Relaxed structures: Cmcm Ta3N5(001) on Fddd BaAu2P4(111)

3 cells of Ta3N5(001) on 1 of BaAu2P4(111), with [1-10] along [1-10]; the film is strained by +5.0% and −0.8% in the plane and −1.4% along its normal. The learned potential PET-MAD placed the film on the substrate, for up to three pairs of terminations. DFT then relaxed up to 6 Å on each side of the interface, with the rest of the substrate held and the rest of the film rigid, and the same atoms of each slab alone.

The strained slab of Cmcm Ta3N5(001) alone (75 N and 45 Ta atoms), relaxed in r2SCAN+rVV10:
120
Lattice="5.5135 0 0 1.9262 11.2427 0 0 0 38.4" pbc="T T F"
N 0.793 1.922 7.199
N 5.11 5.669 7.199
N 3.915 9.417 7.199
Ta 1.916 0.227 7.417
Ta 0.721 3.974 7.417
Ta 5.038 7.722 7.417
N 3.606 0.836 7.819
N 2.411 4.583 7.819
N 6.728 8.331 7.819
Ta 5.065 1.49 8.943
Ta 3.87 5.237 8.943
Ta 2.674 8.985 8.943
N 5.184 3.618 9.04
N 3.988 7.366 9.04
N 2.793 11.113 9.04
N 3.719 1.01 10.428
N 2.524 4.757 10.428
N 6.841 8.505 10.428
N 0.788 1.934 10.821
N 5.105 5.682 10.821
N 3.91 9.429 10.821
Ta 1.971 0.282 11.024
Ta 0.775 4.03 11.024
Ta 5.093 7.777 11.024
Ta 4.579 1.332 12.213
Ta 3.384 5.08 12.213
Ta 2.188 8.827 12.213
N 4.575 3.413 12.345
N 3.379 7.16 12.345
N 2.184 10.908 12.345
N 2.843 0.605 12.809
N 1.647 4.352 12.809
N 5.965 8.1 12.809
Ta 1.35 0.058 14.138
N 5.643 1.704 14.136
Ta 5.668 3.806 14.138
N 4.447 5.451 14.136
Ta 4.472 7.553 14.138
N 3.251 9.199 14.136
N 2.845 0.596 15.463
N 1.649 4.344 15.463
N 5.966 8.091 15.463
N 4.571 3.41 15.924
N 3.375 7.157 15.924
N 2.179 10.905 15.924
Ta 4.58 1.323 16.053
Ta 3.385 5.071 16.053
Ta 2.189 8.818 16.053
Ta 2.002 0.297 17.284
Ta 0.806 4.044 17.284
Ta 5.123 7.792 17.284
N 0.811 1.951 17.409
N 5.129 5.699 17.409
N 3.933 9.446 17.409
N 3.741 1.014 17.875
N 2.545 4.761 17.875
N 6.863 8.509 17.875
Ta 5.234 1.554 19.199
N 5.26 3.657 19.202
Ta 4.038 5.301 19.199
N 4.064 7.404 19.202
Ta 2.842 9.049 19.199
N 2.868 11.152 19.202
N 3.741 1.012 20.528
N 2.545 4.76 20.528
N 6.863 8.508 20.528
N 0.809 1.949 20.995
N 5.127 5.697 20.995
N 3.931 9.444 20.995
Ta 2.004 0.287 21.125
Ta 0.808 4.035 21.125
Ta 5.126 7.783 21.125
Ta 4.579 1.332 22.346
Ta 3.384 5.08 22.346
Ta 2.188 8.827 22.346
N 4.575 3.413 22.478
N 3.379 7.16 22.478
N 2.184 10.908 22.478
N 2.843 0.605 22.942
N 1.647 4.352 22.942
N 5.965 8.1 22.942
Ta 1.35 0.058 24.271
N 5.643 1.704 24.27
Ta 5.668 3.806 24.271
N 4.447 5.451 24.27
Ta 4.472 7.553 24.271
N 3.251 9.199 24.27
N 2.845 0.596 25.597
N 1.649 4.344 25.597
N 5.966 8.091 25.597
N 4.571 3.41 26.057
N 3.375 7.157 26.057
N 2.179 10.905 26.057
Ta 4.58 1.323 26.186
Ta 3.385 5.071 26.186
Ta 2.189 8.818 26.186
Ta 1.987 0.303 27.394
Ta 0.791 4.051 27.394
Ta 5.109 7.798 27.394
N 0.784 1.936 27.584
N 5.101 5.683 27.584
N 3.906 9.431 27.584
N 3.709 1.038 27.975
N 2.513 4.785 27.975
N 6.831 8.533 27.975
N 5.181 3.618 29.349
N 3.985 7.365 29.349
N 2.789 11.113 29.349
Ta 5.094 1.506 29.474
Ta 3.899 5.254 29.474
Ta 2.703 9.001 29.474
N 3.604 0.814 30.54
N 2.408 4.562 30.54
N 6.725 8.309 30.54
Ta 1.925 0.225 30.969
Ta 0.729 3.972 30.969
Ta 5.046 7.72 30.969
N 0.783 1.926 31.225
N 5.101 5.673 31.225
N 3.905 9.421 31.225

The interface (20 Au, 10 Ba, 75 N, 40 P and 45 Ta atoms), relaxed in r2SCAN+rVV10:
190
Lattice="5.5135 0 0 1.9262 11.2427 0 0 0 64" pbc="T T F"
Au 3.5 3.47 6.862
P 3.28 9.191 7.041
Ba 6.294 5.091 7.7
Au 6.766 8.537 7.84
P 0.468 1.194 8.386
P 4.553 8.512 8.55
P 2.473 1.011 9.199
P 3.22 3.056 9.175
P 3.869 6.628 9.445
P 5.318 2.824 9.698
Au 1.726 6.766 10.382
Ba 6.921 10.262 10.787
P 5.085 6.342 11.233
Au 2.302 0.798 11.572
Au 5.156 2.35 11.985
Ba 2.456 4.302 12.431
P 4.622 8.168 12.41
Au 2.456 7.777 13.267
P 2.228 0.104 13.832
P 5.804 7.736 14.207
P 4.984 2.091 14.309
P 6.272 11.213 14.386
P 5.453 5.568 14.488
P 1.589 1.957 14.864
Au 3.287 5.527 15.429
P 1.121 5.135 16.285
Ba 3.287 9.002 16.265
Au 6.044 10.841 16.707
Au 1.361 1.234 17.1
Ba 4.117 3.073 17.543
P 6.283 6.939 17.522
Au 4.117 6.548 18.378
P 5.815 10.118 18.944
P 1.952 6.507 19.319
P 1.132 0.861 19.421
P 2.42 9.984 19.498
P 1.6 4.338 19.6
P 3.251 0.728 19.976
Au 4.948 4.298 20.541
P 2.782 3.906 21.397
Ba 4.948 7.773 21.376
Au 2.191 9.612 21.819
Au 3.022 0.004 22.212
P 2.431 5.71 22.634
Ba 5.779 1.844 22.654
Au 5.779 5.318 23.49
P 1.962 8.888 24.055
P 3.613 5.278 24.43
P 4.719 10.875 24.533
P 4.081 8.755 24.609
P 3.261 3.109 24.712
P 6.838 10.741 25.087
Au 1.096 3.069 25.652
P 4.443 2.677 26.509
Ba 6.609 6.543 26.488
Au 3.902 8.456 26.955
Au 6.776 9.997 27.401
Ba 2.03 0.566 27.694
P 4.065 4.512 27.712
Au 1.9 4.019 28.522
P 3.85 7.735 29.186
P 5.266 3.964 29.473
P 4.589 1.871 29.621
P 5.974 7.433 29.642
P 6.638 9.561 29.778
P 3.2 9.367 30.521
Au 2.482 1.612 30.68
P 0.278 0.898 31.087
Ba 2.977 4.633 31.65
Au 5.405 7.071 31.812
Ta 3.819 9.174 33.243
Ta 0.745 1.671 33.392
N 1.653 5.97 33.386
N 2.849 10.821 33.448
N 2.507 2.375 33.472
N 5.288 3.458 33.514
N 4.353 6.809 33.635
N 5.54 9.745 33.58
Ta 5.575 5.314 34.193
Ta 3.693 2.729 34.938
Ta 2.768 6.533 34.863
N 2.687 8.616 34.898
Ta 6.907 10.269 34.852
N 4.989 1.131 34.992
N 3.7 4.753 35.221
N 6.425 5.769 36.073
N 2.243 2.157 36.301
N 5.395 9.656 36.321
N 2.444 10.601 36.796
Ta 0.493 1.427 36.933
N 4.829 3.074 36.902
N 3.543 6.861 36.851
Ta 3.643 8.977 36.911
Ta 4.702 5.102 37.013
Ta 3.073 2.489 38.138
Ta 1.878 6.237 38.138
Ta 6.195 9.985 38.138
N 4.265 0.823 38.27
N 3.069 4.57 38.27
N 1.873 8.318 38.27
N 1.338 1.762 38.734
N 5.655 5.51 38.734
N 4.459 9.257 38.734
Ta 5.358 1.216 40.064
N 4.137 2.861 40.062
Ta 4.162 4.963 40.064
N 2.941 6.609 40.062
Ta 2.966 8.711 40.064
N 7.259 10.356 40.062
N 1.339 1.753 41.389
N 5.656 5.501 41.389
N 4.461 9.249 41.389
N 4.261 0.82 41.849
N 3.065 4.567 41.849
N 1.869 8.315 41.849
Ta 3.074 2.481 41.978
Ta 1.879 6.228 41.978
Ta 6.196 9.976 41.978
Ta 0.496 1.454 43.21
Ta 4.814 5.202 43.21
Ta 3.618 8.949 43.21
N 4.819 3.108 43.335
N 3.623 6.856 43.335
N 2.428 10.604 43.335
N 2.235 2.171 43.8
N 1.039 5.919 43.8
N 5.357 9.666 43.8
N 4.95 1.066 45.127
Ta 3.728 2.711 45.125
N 3.754 4.814 45.127
Ta 2.532 6.459 45.125
N 2.558 8.562 45.127
Ta 6.85 10.206 45.125
N 2.235 2.17 46.453
N 1.039 5.918 46.453
N 5.357 9.665 46.453
N 4.817 3.106 46.92
N 3.621 6.854 46.92
N 2.425 10.601 46.92
Ta 0.498 1.445 47.05
Ta 4.816 5.192 47.05
Ta 3.62 8.94 47.05
Ta 3.073 2.489 48.272
Ta 1.878 6.237 48.272
Ta 6.195 9.985 48.272
N 4.265 0.823 48.403
N 3.069 4.57 48.403
N 1.873 8.318 48.403
N 1.338 1.762 48.867
N 5.655 5.51 48.867
N 4.459 9.257 48.867
Ta 5.358 1.216 50.197
N 4.137 2.861 50.195
Ta 4.162 4.963 50.197
N 2.941 6.609 50.195
Ta 2.966 8.711 50.197
N 7.259 10.356 50.195
N 1.339 1.753 51.522
N 5.656 5.501 51.522
N 4.461 9.249 51.522
N 4.261 0.82 51.982
N 3.065 4.567 51.982
N 1.869 8.315 51.982
Ta 3.074 2.481 52.112
Ta 1.879 6.228 52.112
Ta 6.196 9.976 52.112
Ta 0.481 1.461 53.319
Ta 4.799 5.208 53.319
Ta 3.603 8.956 53.319
N 4.791 3.093 53.51
N 3.596 6.841 53.51
N 2.4 10.588 53.51
N 2.203 2.195 53.901
N 6.521 5.943 53.901
N 5.325 9.69 53.901
N 4.87 1.027 55.274
N 3.675 4.775 55.274
N 2.479 8.523 55.274
Ta 3.589 2.664 55.4
Ta 2.393 6.411 55.4
Ta 6.711 10.159 55.4
N 2.098 1.972 56.465
N 6.416 5.719 56.465
N 5.22 9.467 56.465
Ta 0.419 1.382 56.895
Ta 4.737 5.13 56.895
Ta 3.541 8.877 56.895
N 4.79 3.083 57.151
N 3.595 6.831 57.151
N 2.399 10.578 57.151

The interface (20 Au, 10 Ba, 75 N, 40 P and 45 Ta atoms), relaxed in r2SCAN+rVV10:
190
Lattice="5.5135 0 0 1.9262 11.2427 0 0 0 64.8" pbc="T T F"
Ba 3.818 0.257 6.883
P 3.291 9.38 7.218
Au 3.313 3.715 7.255
Au 6.753 8.671 8.047
P 0.64 1.189 8.767
P 4.542 8.723 8.829
P 2.655 1.099 9.543
P 3.421 3.193 9.473
P 3.82 6.772 9.534
P 5.539 2.981 9.896
Au 1.653 6.793 10.393
Ba 7.093 10.14 11.182
P 5.033 6.391 11.311
Au 2.43 0.801 11.83
Au 5.19 2.382 12.159
Ba 2.456 4.302 12.625
P 4.622 8.168 12.604
Au 2.456 7.777 13.46
P 2.228 0.104 14.026
P 5.804 7.736 14.401
P 4.984 2.091 14.503
P 6.272 11.213 14.58
P 5.453 5.568 14.682
P 1.589 1.957 15.058
Au 3.287 5.527 15.623
P 1.121 5.135 16.479
Ba 3.287 9.002 16.459
Au 6.044 10.841 16.901
Au 1.361 1.234 17.294
Ba 4.117 3.073 17.736
P 6.283 6.939 17.716
Au 4.117 6.548 18.572
P 5.815 10.118 19.137
P 1.952 6.507 19.513
P 1.132 0.861 19.615
P 2.42 9.984 19.692
P 1.6 4.338 19.794
P 3.251 0.728 20.169
Au 4.948 4.298 20.735
P 2.782 3.906 21.591
Ba 4.948 7.773 21.57
Au 2.191 9.612 22.012
Au 3.022 0.004 22.406
Ba 5.779 1.844 22.848
P 2.431 5.71 22.827
Au 5.779 5.318 23.683
P 1.962 8.888 24.249
P 3.613 5.278 24.624
P 4.719 10.875 24.727
P 4.081 8.755 24.803
P 3.261 3.109 24.905
P 6.838 10.741 25.281
Au 1.096 3.069 25.846
P 4.443 2.677 26.703
Ba 6.609 6.543 26.682
Au 3.875 8.432 27.143
Au 6.692 9.893 27.464
Ba 1.942 0.609 27.99
P 4.046 4.476 27.961
Au 1.89 4.069 28.843
P 3.657 7.618 29.345
P 6.502 9.353 29.717
P 5.235 4.089 29.768
P 5.755 7.243 29.869
P 4.685 1.972 30.01
P 2.955 9.268 30.654
Au 2.54 1.885 30.919
P 0.419 1.198 31.575
Au 5.142 7.056 32.073
Ba 5.549 10.342 32.397
N 5.455 3.513 34.021
N 4.236 7.239 33.964
N 3.121 10.945 33.993
Ta 5.543 1.496 34.064
Ta 4.335 5.151 34.127
Ta 3.038 8.943 34.119
N 3.854 0.803 34.451
N 2.641 4.559 34.508
N 6.814 8.494 34.469
Ta 2.379 0.202 35.678
Ta 1.203 3.925 35.668
Ta 5.467 7.68 35.742
N 1.173 1.828 35.756
N 5.388 5.569 35.775
N 4.15 9.262 35.782
N 3.799 0.653 37.124
N 2.574 4.453 37.141
N 1.397 8.143 37.11
N 5.506 3.492 37.548
N 3.134 10.999 37.54
N 4.328 7.255 37.559
Ta 5.525 1.405 37.726
Ta 4.33 5.137 37.731
Ta 3.137 8.912 37.731
Ta 2.926 0.355 38.924
Ta 1.731 4.103 38.924
Ta 6.048 7.851 38.924
N 1.735 2.022 39.056
N 6.053 5.77 39.056
N 4.857 9.517 39.056
N 4.662 1.083 39.52
N 3.467 4.83 39.52
N 2.271 8.578 39.52
Ta 0.642 1.629 40.849
N 0.667 3.731 40.847
Ta 4.96 5.377 40.849
N 4.985 7.479 40.847
Ta 3.764 9.124 40.849
N 3.789 11.226 40.847
N 4.661 1.091 42.174
N 3.465 4.839 42.174
N 2.27 8.586 42.174
N 1.739 2.025 42.635
N 6.057 5.773 42.635
N 4.861 9.52 42.635
Ta 2.925 0.364 42.764
Ta 1.73 4.112 42.764
Ta 6.047 7.859 42.764
Ta 5.504 1.391 43.995
Ta 4.308 5.138 43.995
Ta 3.113 8.886 43.995
N 5.498 3.484 44.12
N 4.303 7.232 44.12
N 3.107 10.979 44.12
N 3.765 0.674 44.585
N 2.569 4.421 44.585
N 6.887 8.169 44.585
Ta 2.272 0.134 45.91
N 1.05 1.779 45.912
Ta 1.076 3.881 45.91
N 5.368 5.526 45.912
Ta 5.394 7.629 45.91
N 4.172 9.274 45.912
N 3.765 0.675 47.238
N 2.569 4.423 47.238
N 6.887 8.17 47.238
N 5.501 3.486 47.706
N 4.305 7.234 47.706
N 3.109 10.981 47.706
Ta 5.502 1.4 47.835
Ta 4.306 5.148 47.835
Ta 3.11 8.895 47.835
Ta 2.926 0.355 49.057
Ta 1.731 4.103 49.057
Ta 6.048 7.851 49.057
N 1.735 2.022 49.189
N 6.053 5.77 49.189
N 4.857 9.517 49.189
N 4.662 1.083 49.653
N 3.467 4.83 49.653
N 2.271 8.578 49.653
Ta 0.642 1.629 50.982
N 0.667 3.731 50.98
Ta 4.96 5.377 50.982
N 4.985 7.479 50.98
Ta 3.764 9.124 50.982
N 3.789 11.226 50.98
N 4.661 1.091 52.307
N 3.465 4.839 52.307
N 2.27 8.586 52.307
N 1.739 2.025 52.768
N 6.057 5.773 52.768
N 4.861 9.52 52.768
Ta 2.925 0.364 52.897
Ta 1.73 4.112 52.897
Ta 6.047 7.859 52.897
Ta 5.519 1.384 54.105
Ta 4.323 5.132 54.105
Ta 3.127 8.879 54.105
N 5.526 3.499 54.295
N 4.33 7.247 54.295
N 3.135 10.994 54.295
N 3.797 0.649 54.686
N 2.601 4.397 54.686
N 1.405 8.145 54.686
N 1.129 1.818 56.059
N 5.447 5.565 56.059
N 4.251 9.313 56.059
Ta 2.411 0.181 56.185
Ta 1.216 3.929 56.185
Ta 5.533 7.676 56.185
N 3.902 0.873 57.251
N 2.706 4.621 57.251
N 1.511 8.368 57.251
Ta 5.581 1.463 57.68
Ta 4.385 5.21 57.68
Ta 3.19 8.958 57.68
N 5.527 3.509 57.936
N 4.331 7.257 57.936
N 3.136 11.004 57.936
